Relaxed structures from a DFT study of the reaction O-Hf(NEtMe)3* + NH3 → O-Hf(NH2)(NEtMe)2* + HNEtMe (co-reactant's ligand exchange; following O-H* + Hf(NEtMe)4 → O-Hf(NEtMe)3* + HNEtMe; the grafted Hf is bonded to one O and one OH of the surface) on α-cristobalite SiO2(101) with 4.9 single silanols per nm²

They can include metastable forms and reference structures, such as a clean host or a free molecule. Learned potentials proposed many of the starting structures, and made any amorphous part.

A slab (C9H42HfN4O64Si32), relaxed in r2SCAN+rVV10 with the first 40 atoms held:
152
Lattice="12.8567 0 0 -2.0524 12.6918 0 0 0 27.5" pbc="T T F"
H 7.08 2.814 6
H 3.353 5.987 6
H -0.375 9.16 6
H 8.755 12.333 6
H 1.73 0.184 6.474
H 10.859 3.357 6.474
H 7.132 6.53 6.474
H 3.405 9.703 6.474
O 5.86 1.102 7.332
O 2.133 4.275 7.332
O 11.262 7.448 7.332
O 7.535 10.621 7.332
Si 6.589 2.542 7.355
Si 2.862 5.715 7.355
Si -0.866 8.888 7.355
Si 8.264 12.061 7.355
Si 2.254 0.295 7.843
O 9.267 0.518 7.773
Si 11.383 3.467 7.843
O 5.539 3.691 7.773
Si 7.656 6.64 7.843
O 1.812 6.864 7.773
Si 3.929 9.813 7.843
O 10.941 10.037 7.773
O 0 2.816 7.898
O 9.129 5.989 7.898
O 5.402 9.162 7.898
O 1.675 12.335 7.898
Si 5.232 0.017 8.345
O 2.383 1.84 8.29
Si 1.505 3.19 8.345
O 11.512 5.013 8.29
Si 10.634 6.363 8.345
O 7.785 8.186 8.29
Si 6.907 9.536 8.345
O 4.058 11.358 8.29
O 7.806 2.577 8.414
O 4.078 5.75 8.414
O 0.351 8.923 8.414
O 9.481 12.096 8.414
Si 5.379 4.891 8.849
Si 9.107 1.72 8.85
O 10.406 2.678 8.864
O 6.678 5.851 8.862
Si 1.651 8.062 8.851
O 2.952 9.02 8.863
Si 10.784 11.239 8.852
O -0.777 12.2 8.862
O 5.22 0.696 9.806
O 1.52 3.823 9.828
O 10.649 7.006 9.825
O 6.892 10.184 9.828
O 5.206 4.289 10.336
O 1.465 7.449 10.332
O 8.94 1.138 10.351
O 10.62 10.658 10.352
Si 4.532 0.465 11.246
O 1.707 11.737 11.208
O 0.039 2.201 11.272
Si 0.851 3.605 11.275
O 9.182 5.363 11.252
Si 9.979 6.771 11.268
O 5.455 8.558 11.294
Si 6.237 9.971 11.286
O 3.538 1.68 11.617
O -0.156 4.832 11.59
O 8.962 7.982 11.606
O 5.231 11.176 11.66
Si 9.408 1.37 11.883
Si 5.672 4.534 11.866
Si 1.944 7.706 11.86
Si -1.745 10.881 11.883
O 3.404 7.074 12.135
O 10.865 0.746 12.185
O 9.53 2.939 12.236
O 7.137 3.913 12.152
O 5.811 6.109 12.178
O 2.08 9.279 12.15
O -0.284 10.276 12.165
O -1.656 12.452 12.243
O 5.729 0.499 12.336
Si 12.42 1.132 12.398
O 1.991 3.624 12.417
Si 8.681 4.305 12.379
O 11.134 6.796 12.401
Si 4.949 7.459 12.381
O 7.435 10.001 12.382
Si 1.282 10.671 12.371
Si -0.383 5.951 12.74
Si 8.753 9.131 12.723
O 8.342 0.61 12.836
Si 3.335 2.79 12.796
O 4.604 3.8 12.826
O 0.877 6.96 12.828
O 10.031 10.108 12.818
Si 4.98 12.347 12.751
O 1.675 11.296 13.778
O -0.203 1.769 13.88
O 8.917 4.96 13.854
O 5.165 8.034 13.885
H 0.705 1.737 14.216
H 6.166 1.857 14.213
O 3.043 2.131 14.23
H 9.832 4.94 14.168
O -0.723 5.233 14.165
H 6.083 8.1 14.175
O 8.393 8.459 14.174
O 4.639 11.766 14.236
H -0.266 4.41 14.365
H 8.821 7.626 14.395
H 5.484 11.447 14.749
H 7.584 11.679 14.689
H 3.763 1.757 14.845
H 2.866 8.895 14.788
H -0.183 12.643 14.928
H -1.036 10.302 15.094
H 10.523 11.5 15.182
C 6.09 1.983 15.29
H 7.266 10.203 15.298
N 6.957 11.171 15.306
H 5.892 3.048 15.465
Hf 2.579 11.802 15.49
H 7.072 1.754 15.732
C -1.455 11.107 15.701
H 2.421 7.552 15.828
C 2.502 8.639 15.787
N 5.024 1.152 15.852
H 1.499 9.058 15.919
C -0.423 12.213 15.904
H 7.103 11.53 16.242
H 1.177 0.333 16.502
N 0.816 11.77 16.529
H 11.066 10.682 16.649
H 3.973 3.547 16.731
H 4.44 8.674 16.723
C 3.457 9.159 16.848
N 3.601 10.598 16.776
H 2.731 2.319 16.982
C 4.742 1.578 17.237
C 3.697 2.682 17.337
H 5.682 1.913 17.699
H 5.478 10.627 17.748
H 4.648 12.193 17.66
H 4.401 0.724 17.829
H 3.096 8.866 17.849
C 4.491 11.117 17.787
C 0.626 11.393 17.912
H -0.055 10.539 18.032
H 3.583 3.012 18.372
H 1.581 11.11 18.359
H 0.206 12.224 18.503
H 4.103 10.957 18.806

A slab (C9H42HfN4O64Si32), relaxed in r2SCAN+rVV10 with the first 40 atoms held:
152
Lattice="12.8567 0 0 -2.0524 12.6918 0 0 0 27.5" pbc="T T F"
H 7.08 2.814 6
H 3.353 5.987 6
H -0.375 9.16 6
H 8.755 12.333 6
H 1.73 0.184 6.474
H 10.859 3.357 6.474
H 7.132 6.53 6.474
H 3.405 9.703 6.474
O 5.86 1.102 7.332
O 2.133 4.275 7.332
O 11.262 7.448 7.332
O 7.535 10.621 7.332
Si 6.589 2.542 7.355
Si 2.862 5.715 7.355
Si -0.866 8.888 7.355
Si 8.264 12.061 7.355
Si 2.254 0.295 7.843
O 9.267 0.518 7.773
Si 11.383 3.467 7.843
O 5.539 3.691 7.773
Si 7.656 6.64 7.843
O 1.812 6.864 7.773
Si 3.929 9.813 7.843
O 10.941 10.037 7.773
O 0 2.816 7.898
O 9.129 5.989 7.898
O 5.402 9.162 7.898
O 1.675 12.335 7.898
Si 5.232 0.017 8.345
O 2.383 1.84 8.29
Si 1.505 3.19 8.345
O 11.512 5.013 8.29
Si 10.634 6.363 8.345
O 7.785 8.186 8.29
Si 6.907 9.536 8.345
O 4.058 11.358 8.29
O 7.806 2.577 8.414
O 4.078 5.75 8.414
O 0.351 8.923 8.414
O 9.481 12.096 8.414
Si 5.378 4.89 8.846
Si 1.645 8.064 8.843
Si 9.106 1.719 8.857
O 10.406 2.677 8.862
O 6.676 5.854 8.865
O 2.956 9.01 8.867
Si 10.787 11.241 8.85
O -0.775 12.202 8.862
O 5.235 0.707 9.796
O 1.545 3.829 9.824
O 10.66 7.007 9.825
O 6.878 10.128 9.857
O 5.203 4.287 10.332
O 1.395 7.458 10.318
O 8.939 1.147 10.361
O 10.646 10.662 10.351
O 0.092 2.159 11.233
O 9.217 5.334 11.234
O 1.846 11.671 11.207
Si 4.606 0.436 11.255
Si 0.889 3.568 11.269
Si 10.012 6.743 11.272
Si 6.298 9.967 11.357
O 5.508 8.556 11.484
O 3.555 1.602 11.642
O -0.134 4.775 11.6
O 8.993 7.942 11.641
O 5.302 11.166 11.744
Si 1.931 7.652 11.826
Si 9.433 1.356 11.893
Si 5.69 4.485 11.859
Si -1.675 10.876 11.869
O 3.391 6.958 11.963
O 10.904 0.733 12.134
O 7.166 3.883 12.109
O -0.203 10.277 12.115
O 5.808 6.057 12.226
O 2.13 9.203 12.195
O 5.815 0.53 12.314
O 9.571 2.928 12.256
O -1.605 12.441 12.257
Si 12.452 1.113 12.372
O 2.031 3.578 12.409
Si 8.705 4.283 12.363
O 11.174 6.751 12.397
Si 4.892 7.369 12.371
O 7.531 9.991 12.414
Si 1.366 10.63 12.368
Si -0.358 5.891 12.749
Si 8.852 9.111 12.748
Si 3.362 2.73 12.801
O 4.638 3.738 12.821
O 0.911 6.896 12.835
O 10.131 10.082 12.809
Si 5.022 12.347 12.841
O 8.393 0.612 12.873
O -0.185 1.791 13.841
O 8.892 4.975 13.832
O 1.74 11.254 13.779
O 4.915 7.863 13.944
H 0.707 1.712 14.211
H 6.239 1.894 14.195
H 9.794 4.954 14.179
O -0.682 5.167 14.174
O 8.61 8.478 14.233
O 3.081 2.105 14.25
H -0.34 4.274 14.292
H 8.669 7.52 14.313
O 4.65 11.784 14.289
H 4.328 7.376 14.531
H 3.821 1.739 14.856
H 5.8 9.108 14.855
H 5.628 10.798 14.877
H -0.112 12.575 14.854
H 2.696 8.769 15.001
H 7.192 9.973 15.045
H -0.888 10.222 15.065
H 10.629 11.366 15.181
C 6.164 2.011 15.274
N 6.202 9.959 15.278
Hf 2.728 11.81 15.43
H 5.965 3.074 15.459
H 7.145 1.775 15.712
C -1.32 11.016 15.678
N 5.095 1.175 15.826
C -0.326 12.163 15.842
C 2.33 8.61 16.022
H 1.363 9.112 16.097
H 2.168 7.539 16.164
H 6.073 9.932 16.285
H 1.248 0.28 16.424
N 0.932 11.781 16.469
H -1.613 10.586 16.637
H 4.053 3.571 16.713
N 3.642 10.544 16.791
H 2.803 2.35 16.957
C 3.306 9.164 17.049
H 4.227 8.542 17.064
C 4.81 1.594 17.211
C 3.77 2.704 17.316
H 4.775 12.134 17.57
H 5.749 1.923 17.68
H 4.46 0.741 17.798
C 4.482 11.109 17.818
C 0.748 11.473 17.87
H 5.416 10.533 17.978
H 0.097 10.603 18.037
H 2.874 9.049 18.059
H 1.706 11.249 18.343
H 3.658 3.031 18.352
H 0.294 12.317 18.417
H 3.992 11.132 18.806

A slab (C9H42HfN4O64Si32), relaxed in r2SCAN+rVV10 with the first 40 atoms held:
152
Lattice="12.8567 0 0 -2.0524 12.6918 0 0 0 27.5" pbc="T T F"
H 7.08 2.814 6
H 3.353 5.987 6
H -0.375 9.16 6
H 8.755 12.333 6
H 1.73 0.184 6.474
H 10.859 3.357 6.474
H 7.132 6.53 6.474
H 3.405 9.703 6.474
O 5.86 1.102 7.332
O 2.133 4.275 7.332
O 11.262 7.448 7.332
O 7.535 10.621 7.332
Si 6.589 2.542 7.355
Si 2.862 5.715 7.355
Si -0.866 8.888 7.355
Si 8.264 12.061 7.355
Si 2.254 0.295 7.843
O 9.267 0.518 7.773
Si 11.383 3.467 7.843
O 5.539 3.691 7.773
Si 7.656 6.64 7.843
O 1.812 6.864 7.773
Si 3.929 9.813 7.843
O 10.941 10.037 7.773
O 0 2.816 7.898
O 9.129 5.989 7.898
O 5.402 9.162 7.898
O 1.675 12.335 7.898
Si 5.232 0.017 8.345
O 2.383 1.84 8.29
Si 1.505 3.19 8.345
O 11.512 5.013 8.29
Si 10.634 6.363 8.345
O 7.785 8.186 8.29
Si 6.907 9.536 8.345
O 4.058 11.358 8.29
O 7.806 2.577 8.414
O 4.078 5.75 8.414
O 0.351 8.923 8.414
O 9.481 12.096 8.414
Si 5.379 4.891 8.849
Si 9.107 1.72 8.851
O 10.406 2.678 8.863
O 6.678 5.851 8.862
Si 1.65 8.063 8.851
O 2.952 9.019 8.863
Si 10.784 11.238 8.853
O -0.777 12.2 8.862
O 5.225 0.69 9.808
O 1.518 3.827 9.826
O 10.651 7.006 9.825
O 6.887 10.188 9.827
O 5.205 4.288 10.335
O 1.462 7.456 10.335
O 8.943 1.138 10.352
O 10.621 10.658 10.352
Si 4.536 0.463 11.247
O 1.715 11.733 11.22
O 0.04 2.2 11.269
Si 0.848 3.607 11.271
O 9.181 5.364 11.25
Si 9.98 6.771 11.267
O 5.455 8.558 11.29
Si 6.236 9.972 11.287
O 3.54 1.681 11.603
O -0.161 4.831 11.587
O 8.965 7.983 11.602
O 5.231 11.175 11.674
Si 9.41 1.373 11.885
Si 5.671 4.532 11.866
Si 1.943 7.705 11.863
Si -1.744 10.881 11.883
O 3.405 7.07 12.126
O 10.867 0.749 12.193
O 9.531 2.942 12.236
O 7.136 3.912 12.152
O 5.81 6.108 12.176
O 2.079 9.274 12.172
O -0.283 10.275 12.167
O -1.657 12.452 12.242
O 5.728 0.502 12.342
Si 12.423 1.133 12.398
O 1.992 3.628 12.408
Si 8.681 4.306 12.379
O 11.134 6.796 12.401
Si 4.948 7.458 12.375
O 7.437 10.001 12.379
Si 1.283 10.669 12.383
Si -0.384 5.948 12.74
Si 8.754 9.13 12.72
O 8.342 0.615 12.839
Si 3.332 2.788 12.782
O 4.604 3.796 12.825
O 0.878 6.953 12.83
O 10.033 10.108 12.819
Si 4.98 12.352 12.76
O 1.665 11.294 13.793
O -0.19 1.772 13.878
O 8.914 4.964 13.853
O 5.164 8.034 13.878
H 0.723 1.749 14.201
O 3.028 2.118 14.208
H 9.828 4.94 14.169
O -0.727 5.228 14.163
H 6.083 8.094 14.168
O 8.391 8.456 14.169
H 6.179 1.814 14.257
O 4.64 11.783 14.252
H -0.269 4.407 14.366
H 8.817 7.621 14.389
H 5.482 11.447 14.75
H 7.597 11.699 14.705
H 3.743 1.742 14.827
H -0.167 12.676 14.994
H -1.07 10.349 15.097
H 7.295 10.185 15.22
H 10.519 11.578 15.203
C 6.058 1.983 15.325
N 6.977 11.147 15.292
H 5.843 3.051 15.446
Hf 2.56 11.801 15.514
H 2.306 9.145 15.589
C -1.475 11.15 15.72
H 7.021 1.785 15.816
N 4.977 1.162 15.877
H 3.873 8.476 16.028
C -0.416 12.223 15.957
H 7.128 11.445 16.249
C 3.065 9.125 16.384
H 1.205 0.335 16.58
H 3.982 3.651 16.585
N 0.813 11.73 16.566
N 3.535 10.469 16.688
H 11.027 10.711 16.654
H 2.665 2.505 16.829
C 4.62 1.665 17.22
C 3.633 2.828 17.212
H 5.237 12.483 17.217
H 2.591 8.654 17.258
H 5.452 9.925 17.335
H 5.542 1.97 17.734
C 4.564 10.478 17.694
H 4.189 0.854 17.812
C 0.619 11.318 17.94
H -0.093 10.489 18.039
C 4.956 11.89 18.092
H 3.493 3.211 18.225
H 1.567 10.99 18.368
H 4.224 9.93 18.589
H 0.235 12.147 18.558
H 4.122 12.4 18.576
H 5.796 11.884 18.789

A slab (C9H39HfN3O64Si32), relaxed in r2SCAN+rVV10 with the first 40 atoms held:
148
Lattice="12.8567 0 0 -2.0524 12.6918 0 0 0 27.5" pbc="T T F"
H 7.08 2.814 6
H 3.353 5.987 6
H -0.375 9.16 6
H 8.755 12.333 6
H 1.73 0.184 6.474
H 10.859 3.357 6.474
H 7.132 6.53 6.474
H 3.405 9.703 6.474
O 5.86 1.102 7.332
O 2.133 4.275 7.332
O 11.262 7.448 7.332
O 7.535 10.621 7.332
Si 6.589 2.542 7.355
Si 2.862 5.715 7.355
Si -0.866 8.888 7.355
Si 8.264 12.061 7.355
Si 2.254 0.294 7.843
O 9.266 0.518 7.774
Si 11.383 3.467 7.843
O 5.539 3.691 7.774
Si 7.656 6.64 7.843
O 1.812 6.864 7.774
Si 3.929 9.813 7.843
O 10.942 10.037 7.774
O 0 2.816 7.898
O 9.129 5.989 7.898
O 5.402 9.162 7.898
O 1.675 12.335 7.898
Si 5.232 0.017 8.345
O 2.383 1.84 8.29
Si 1.505 3.19 8.345
O 11.512 5.013 8.29
Si 10.634 6.363 8.345
O 7.785 8.186 8.29
Si 6.907 9.536 8.345
O 4.058 11.358 8.29
O 7.806 2.577 8.414
O 4.078 5.75 8.414
O 0.351 8.923 8.414
O 9.48 12.096 8.414
Si 9.107 1.72 8.852
O 10.407 2.677 8.865
Si 5.378 4.892 8.853
O 6.679 5.849 8.863
Si 1.651 8.063 8.851
O 2.952 9.021 8.863
Si 10.781 11.238 8.853
O -0.776 12.196 8.863
O 5.219 0.685 9.812
O 1.524 3.829 9.824
O 10.657 7.003 9.825
O 6.906 10.185 9.827
O 1.471 7.454 10.336
O 10.591 10.661 10.349
O 8.935 1.144 10.356
O 5.199 4.314 10.351
O 9.194 5.343 11.24
O 5.464 8.52 11.246
O 1.714 11.723 11.224
Si 4.541 0.45 11.255
O 0.074 2.173 11.256
Si 0.858 3.592 11.269
Si 9.983 6.759 11.263
Si 6.254 9.931 11.276
O 3.551 1.662 11.638
O -0.165 4.803 11.591
O 8.961 7.964 11.594
O 5.232 11.123 11.662
Si 9.412 1.363 11.889
Si 5.667 4.535 11.886
Si 1.938 7.7 11.868
Si 11.083 10.862 11.882
O -0.307 10.245 12.12
O 10.877 0.755 12.169
O 7.136 3.918 12.151
O 5.798 6.104 12.244
O 3.406 7.088 12.153
O 2.064 9.272 12.18
O 5.75 0.475 12.336
O 9.517 2.928 12.265
O -1.663 12.428 12.261
Si 12.432 1.122 12.393
O 2.004 3.626 12.405
Si 8.681 4.304 12.38
O 11.137 6.779 12.397
Si 4.952 7.471 12.38
O 7.424 9.955 12.392
Si 1.243 10.656 12.367
Si -0.386 5.927 12.739
Si 8.747 9.089 12.741
Si 5.002 12.314 12.725
O 8.347 0.58 12.83
Si 3.332 2.781 12.805
O 4.611 3.78 12.842
O 0.877 6.933 12.824
O 10.02 10.078 12.822
O 8.913 4.985 13.845
O 5.189 8.141 13.848
O 1.569 11.287 13.792
O -0.179 1.787 13.862
H 0.736 1.779 14.179
O 3.007 2.13 14.235
H 9.824 4.953 14.171
O -0.724 5.207 14.163
H 6.105 8.135 14.16
O 8.398 8.372 14.163
O 4.601 11.711 14.207
H 6.094 1.737 14.253
H -0.311 4.355 14.336
H 8.774 7.499 14.32
H 4.983 10.878 14.508
H 2.666 8.645 14.751
H 3.707 1.734 14.867
H -1.104 10.411 15.035
H 1.847 0.047 15.194
C 6.023 1.862 15.332
H 10.477 11.613 15.273
H 5.891 2.935 15.507
Hf 2.438 11.741 15.52
C -1.515 11.136 15.74
H 6.983 1.569 15.778
C 2.38 8.451 15.788
N 4.9 1.096 15.884
H 2.276 7.371 15.903
H 1.401 8.906 15.971
C -0.46 12.176 16.099
H 4.392 8.5 16.546
N 3.587 10.437 16.577
H 10.987 10.595 16.618
H 4.199 3.633 16.744
C 3.431 9.004 16.734
N 0.769 11.613 16.65
H 1.171 0.216 16.808
H 2.768 2.62 16.933
H 5.621 10.542 17.181
C 4.626 1.56 17.261
C 3.766 2.817 17.326
H 4.73 12.067 17.267
C 4.639 10.984 17.412
H 4.122 0.765 17.817
H 5.584 1.741 17.77
H 3.158 8.768 17.777
H -0.11 10.221 17.996
C 0.599 11.059 17.975
H 3.668 3.157 18.359
H 1.555 10.692 18.352
H 4.449 10.811 18.481
H 0.223 11.818 18.68

A slab (C6H33HfN3O64Si32), relaxed in r2SCAN+rVV10 with the first 40 atoms held:
139
Lattice="12.8567 0 0 -2.0524 12.6918 0 0 0 27.5" pbc="T T F"
H 7.08 2.814 6
H 3.353 5.987 6
H -0.375 9.16 6
H 8.755 12.333 6
H 1.73 0.184 6.474
H 10.859 3.357 6.474
H 7.132 6.53 6.474
H 3.405 9.703 6.474
O 5.86 1.102 7.332
O 2.133 4.275 7.332
O 11.262 7.448 7.332
O 7.535 10.621 7.332
Si 6.589 2.542 7.355
Si 2.862 5.715 7.355
Si -0.866 8.888 7.355
Si 8.264 12.061 7.355
Si 2.254 0.295 7.843
O 9.267 0.518 7.773
Si 11.383 3.467 7.843
O 5.539 3.691 7.773
Si 7.656 6.64 7.843
O 1.812 6.864 7.773
Si 3.929 9.813 7.843
O 10.941 10.037 7.773
O 0 2.816 7.898
O 9.129 5.989 7.898
O 5.402 9.162 7.898
O 1.675 12.335 7.898
Si 5.232 0.017 8.345
O 2.383 1.84 8.29
Si 1.505 3.19 8.345
O 11.512 5.013 8.29
Si 10.634 6.363 8.345
O 7.785 8.186 8.29
Si 6.907 9.536 8.345
O 4.058 11.358 8.29
O 7.806 2.577 8.414
O 4.078 5.75 8.414
O 0.351 8.923 8.414
O 9.481 12.096 8.414
Si 1.651 8.062 8.849
Si 9.108 1.72 8.853
O 10.407 2.677 8.864
Si 5.379 4.893 8.851
O 6.68 5.85 8.862
O 2.951 9.021 8.863
Si 10.78 11.237 8.853
O -0.775 12.194 8.863
O 5.225 0.664 9.823
O 1.518 3.834 9.821
O 10.657 7.011 9.821
O 6.911 10.191 9.822
O 1.469 7.442 10.328
O 10.582 10.66 10.348
O 8.94 1.147 10.359
O 5.204 4.318 10.35
O 9.187 5.363 11.236
O 5.44 8.552 11.24
Si 4.544 0.47 11.274
O 0.07 2.184 11.262
Si 0.85 3.606 11.266
Si 9.978 6.777 11.259
Si 6.244 9.955 11.267
O 1.701 11.753 11.285
O 3.566 1.705 11.612
O -0.177 4.816 11.585
O 8.959 7.986 11.585
O 5.235 11.166 11.631
Si 9.412 1.378 11.894
Si 5.669 4.557 11.883
Si 1.934 7.7 11.857
Si 11.073 10.866 11.881
O 3.402 7.091 12.148
O 2.06 9.275 12.148
O -0.321 10.238 12.113
O 10.875 0.771 12.184
O 7.136 3.94 12.159
O 5.803 6.132 12.221
O -1.666 12.433 12.249
O 9.516 2.946 12.256
O 5.744 0.505 12.37
Si 12.435 1.129 12.398
O 2 3.654 12.397
Si 8.683 4.323 12.378
O 11.13 6.796 12.395
Si 4.946 7.49 12.368
O 7.409 9.969 12.39
Si 1.227 10.644 12.383
Si -0.395 5.939 12.733
Si 8.734 9.105 12.737
Si 5.001 12.333 12.721
O 8.341 0.606 12.839
Si 3.332 2.813 12.787
O 4.609 3.815 12.844
O 0.872 6.941 12.818
O 10.005 10.095 12.829
O 8.925 5.003 13.842
O 5.184 8.158 13.838
O 1.527 11.196 13.845
O -0.159 1.784 13.867
H 0.763 1.781 14.168
O 3.011 2.143 14.21
H 9.838 4.973 14.161
O -0.734 5.222 14.158
H 6.1 8.142 14.151
O 8.378 8.377 14.153
O 4.625 11.67 14.185
H -0.307 4.378 14.341
H 8.756 7.504 14.308
H 4.999 10.811 14.42
H 3.759 1.697 14.739
H 2.518 8.545 14.724
H -1.019 10.53 15.105
H 5.816 1.359 15.301
H 1.992 0.131 15.386
H 10.594 11.748 15.422
Hf 2.481 11.604 15.534
N 4.957 0.964 15.67
C 2.272 8.371 15.774
H 2.089 7.302 15.896
C -1.406 11.224 15.854
H 1.34 8.897 16.006
C -0.323 12.218 16.261
H 4.318 8.267 16.413
H 4.749 1.452 16.534
N 3.666 10.258 16.506
C 3.411 8.837 16.663
H 11.09 10.644 16.705
N 0.897 11.595 16.775
H 5.75 10.169 16.901
H 1.333 0.231 17.009
H 5.01 11.763 17.114
C 4.84 10.689 17.24
H 3.183 8.61 17.717
H 0.004 10.158 18.065
C 0.725 10.986 18.077
H 4.742 10.494 18.318
H 1.678 10.59 18.431
H 0.366 11.719 18.814

A slab (C6H33HfN3O64Si32), relaxed in r2SCAN+rVV10 with the first 40 atoms held:
139
Lattice="12.8567 0 0 -2.0524 12.6918 0 0 0 27.5" pbc="T T F"
H 7.08 2.814 6
H 3.353 5.987 6
H -0.375 9.16 6
H 8.755 12.333 6
H 1.73 0.184 6.474
H 10.859 3.357 6.474
H 7.132 6.53 6.474
H 3.405 9.703 6.474
O 5.86 1.102 7.332
O 2.133 4.275 7.332
O 11.262 7.448 7.332
O 7.535 10.621 7.332
Si 6.589 2.542 7.355
Si 2.862 5.715 7.355
Si -0.866 8.888 7.355
Si 8.264 12.061 7.355
Si 2.254 0.295 7.843
O 9.267 0.518 7.773
Si 11.383 3.467 7.843
O 5.539 3.691 7.773
Si 7.656 6.64 7.843
O 1.812 6.864 7.773
Si 3.929 9.813 7.843
O 10.941 10.037 7.773
O 0 2.816 7.898
O 9.129 5.989 7.898
O 5.402 9.162 7.898
O 1.675 12.335 7.898
Si 5.232 0.017 8.345
O 2.383 1.84 8.29
Si 1.505 3.19 8.345
O 11.512 5.013 8.29
Si 10.634 6.363 8.345
O 7.785 8.186 8.29
Si 6.907 9.536 8.345
O 4.058 11.358 8.29
O 7.806 2.577 8.414
O 4.078 5.75 8.414
O 0.351 8.923 8.414
O 9.481 12.096 8.414
Si 1.651 8.062 8.849
Si 9.107 1.72 8.853
O 10.407 2.677 8.864
Si 5.378 4.892 8.852
O 6.679 5.85 8.862
O 2.951 9.021 8.863
Si 10.78 11.237 8.854
O -0.775 12.193 8.863
O 5.226 0.666 9.822
O 1.519 3.837 9.82
O 10.658 7.01 9.822
O 6.911 10.19 9.823
O 1.469 7.444 10.329
O 10.58 10.662 10.35
O 8.94 1.148 10.359
O 5.203 4.317 10.351
O 9.185 5.366 11.238
O 5.446 8.55 11.246
Si 4.547 0.47 11.273
O 0.072 2.184 11.257
Si 0.85 3.607 11.264
Si 9.98 6.778 11.26
Si 6.249 9.954 11.27
O 1.71 11.749 11.282
O 3.564 1.701 11.61
O -0.178 4.815 11.583
O 8.966 7.992 11.585
O 5.238 11.165 11.634
Si 9.414 1.38 11.893
Si 5.668 4.554 11.885
Si 1.936 7.699 11.859
Si 11.076 10.867 11.881
O 3.404 7.091 12.147
O -0.318 10.241 12.107
O 10.878 0.773 12.181
O 7.136 3.938 12.158
O 5.803 6.127 12.225
O 2.061 9.273 12.155
O -1.664 12.435 12.249
O 9.517 2.948 12.254
O 5.748 0.508 12.367
Si 12.438 1.131 12.395
O 2.001 3.656 12.393
Si 8.682 4.323 12.378
O 11.132 6.794 12.396
Si 4.948 7.487 12.372
O 7.416 9.972 12.391
Si 1.229 10.644 12.382
Si -0.393 5.937 12.734
Si 8.74 9.107 12.739
Si 5.003 12.334 12.721
O 8.344 0.606 12.84
Si 3.329 2.809 12.785
O 4.609 3.807 12.844
O 0.874 6.938 12.819
O 10.012 10.098 12.836
O 8.923 5.003 13.843
O 5.183 8.152 13.843
O 1.528 11.203 13.842
O -0.155 1.791 13.862
H 0.765 1.784 14.167
O 3 2.136 14.205
H 9.835 4.97 14.164
O -0.731 5.217 14.158
H 6.099 8.14 14.156
O 8.382 8.376 14.152
O 4.621 11.677 14.185
H -0.306 4.371 14.338
H 8.758 7.502 14.305
H 4.997 10.821 14.43
H 3.755 1.699 14.735
H 2.507 8.573 14.744
H -0.243 12.496 15.226
H 5.824 1.379 15.251
Hf 2.476 11.635 15.527
N 4.973 0.991 15.645
C 2.261 8.407 15.796
H 2.074 7.34 15.924
H 1.33 8.937 16.024
C -0.349 12.282 16.296
H 4.308 8.308 16.433
H -1.165 11.547 16.38
H 4.785 1.49 16.507
N 3.651 10.297 16.521
H 0.369 1.259 16.62
C 3.4 8.877 16.682
N 0.892 11.674 16.775
H 2.076 1.639 16.889
H 5.73 10.217 16.938
C 1.309 0.873 17.021
H 4.985 11.811 17.127
C 4.816 10.739 17.263
H 3.173 8.652 17.737
H 1.169 0.706 18.089
H -0.082 10.376 18.124
C 0.757 11.087 18.092
H 4.708 10.555 18.342
H 1.669 10.551 18.357
H 0.576 11.837 18.873
